Relaxed structures: Im-3m K(110) on Fm-3m TiN(100)

4 cells of K(110) on 9 of TiN(100), with [1-11] along [011]; the film is strained by +3.7% and −2.3% in the plane and −1.0% along its normal. The learned potential PET-MAD placed the film on the substrate, for up to three pairs of terminations. DFT then relaxed up to 6 Å on each side of the interface, with the rest of the substrate held and the rest of the film rigid, and the same atoms of each slab alone.

The interface (K16N54Ti54), relaxed in r2SCAN+rVV10:
124
Lattice="-8.9787 0 0 -2.9929 -8.9787 0 0 0 38.4" pbc="T T F"
N -8.977 -5.986 6.949
N -5.984 -5.986 6.949
N -2.992 -5.986 6.949
N -8.977 -2.993 6.949
N -5.984 -2.993 6.949
N -2.992 -2.993 6.949
N -8.977 0 6.949
N -5.984 0 6.949
N -2.991 0 6.949
Ti -10.475 -7.485 7.131
Ti -7.482 -7.485 7.131
Ti -4.489 -7.485 7.131
Ti -7.482 -4.492 7.131
Ti -4.489 -4.492 7.131
Ti -1.496 -4.492 7.131
Ti -7.482 -1.499 7.131
Ti -4.489 -1.499 7.131
Ti -1.496 -1.499 7.131
N -10.475 -7.484 9.112
N -7.482 -7.484 9.112
N -4.49 -7.484 9.112
Ti -8.981 -5.988 9.132
Ti -5.988 -5.988 9.132
Ti -2.995 -5.988 9.132
N -7.482 -4.491 9.112
N -4.49 -4.491 9.112
N -1.497 -4.491 9.112
Ti -8.981 -2.995 9.132
Ti -5.988 -2.995 9.132
Ti -2.995 -2.995 9.132
N -7.483 -1.498 9.112
N -4.49 -1.498 9.112
N -1.497 -1.498 9.112
Ti -5.988 -0.002 9.132
Ti -2.995 -0.002 9.132
Ti -0.002 -0.002 9.132
Ti -10.478 -7.482 11.212
Ti -7.485 -7.482 11.212
Ti -4.492 -7.482 11.212
N -8.979 -5.987 11.242
N -5.986 -5.987 11.242
N -2.993 -5.987 11.242
Ti -7.485 -4.49 11.212
Ti -4.492 -4.49 11.212
Ti -1.499 -4.49 11.212
N -8.979 -2.994 11.242
N -5.986 -2.994 11.242
N -2.993 -2.994 11.242
Ti -7.485 -1.497 11.212
Ti -4.492 -1.497 11.212
Ti -1.499 -1.497 11.212
N -5.986 -0.001 11.242
N -2.993 -0.001 11.242
N -0.001 -0.001 11.242
N -10.477 -7.483 13.307
N -7.484 -7.483 13.312
N -4.491 -7.483 13.306
N -7.484 -4.489 13.317
N -4.491 -4.489 13.314
N -1.498 -4.489 13.317
N -7.484 -1.499 13.315
N -4.491 -1.498 13.318
N -1.499 -1.499 13.317
Ti -8.979 -5.984 13.365
Ti -5.988 -5.985 13.363
Ti -2.994 -5.984 13.36
Ti -8.981 -2.994 13.371
Ti -5.987 -2.994 13.37
Ti -2.994 -2.993 13.371
Ti -5.987 -0.002 13.364
Ti -2.996 -0.004 13.365
Ti -0.002 -0.004 13.36
Ti -10.472 -7.478 15.403
Ti -7.485 -7.484 15.413
Ti -4.495 -7.488 15.402
N -2.996 -5.986 15.443
Ti -7.486 -4.49 15.43
Ti -4.492 -4.48 15.419
Ti -1.498 -4.484 15.428
Ti -7.483 -1.507 15.42
Ti -4.49 -1.498 15.432
Ti -1.499 -1.505 15.428
N 0 -0.002 15.443
N -8.98 -5.985 15.463
N -5.986 -5.987 15.451
N -8.98 -2.996 15.478
N -5.988 -2.994 15.474
N -2.995 -2.992 15.479
N -5.989 -0.002 15.455
N -2.995 -0.003 15.463
Ti -8.998 -8.963 17.422
Ti -5.982 -8.967 17.439
Ti -2.987 -8.963 17.402
Ti -8.983 -5.999 17.439
Ti -5.97 -6.003 17.415
Ti -3.005 -6.004 17.404
Ti -8.978 -2.998 17.46
Ti -5.989 -2.995 17.453
Ti -2.996 -2.992 17.462
N -10.483 -7.481 17.611
N -7.483 -7.483 17.635
N -4.485 -7.486 17.608
N -7.476 -4.5 17.663
N -4.49 -4.5 17.65
N -1.507 -4.5 17.664
N -7.488 -1.489 17.653
N -4.498 -1.489 17.665
N -1.488 -1.489 17.664
K -0.517 -0.936 20.549
K -6.954 -5.1 20.556
K -2.318 -5.078 20.558
K -4.896 -0.983 20.556
K -9.711 -7.576 24.033
K -5.226 -7.564 24.041
K -8.285 -3.069 24.189
K -3.788 -3.085 24.198
K -6.748 -5.322 27.732
K -2.259 -5.322 27.732
K -5.252 -0.832 27.732
K -0.763 -0.832 27.732
K -9.74 -7.568 31.438
K -5.251 -7.568 31.438
K -8.244 -3.078 31.438
K -3.754 -3.078 31.438

The strained slab of Im-3m K(110) alone (K16), relaxed in r2SCAN+rVV10:
16
Lattice="-8.9787 0 0 -2.9929 -8.9787 0 0 0 25.6" pbc="T T F"
K -2.077 -5.208 7.24
K -6.573 -5.175 7.276
K -0.507 -0.757 7.254
K -5.001 -0.722 7.272
K -9.755 -7.56 10.965
K -5.272 -7.599 10.965
K -8.251 -3.065 10.996
K -3.768 -3.112 10.974
K -6.752 -5.328 14.654
K -2.263 -5.328 14.654
K -5.256 -0.839 14.654
K -0.766 -0.839 14.654
K -9.744 -7.574 18.36
K -5.254 -7.574 18.36
K -8.247 -3.085 18.36
K -3.758 -3.085 18.36
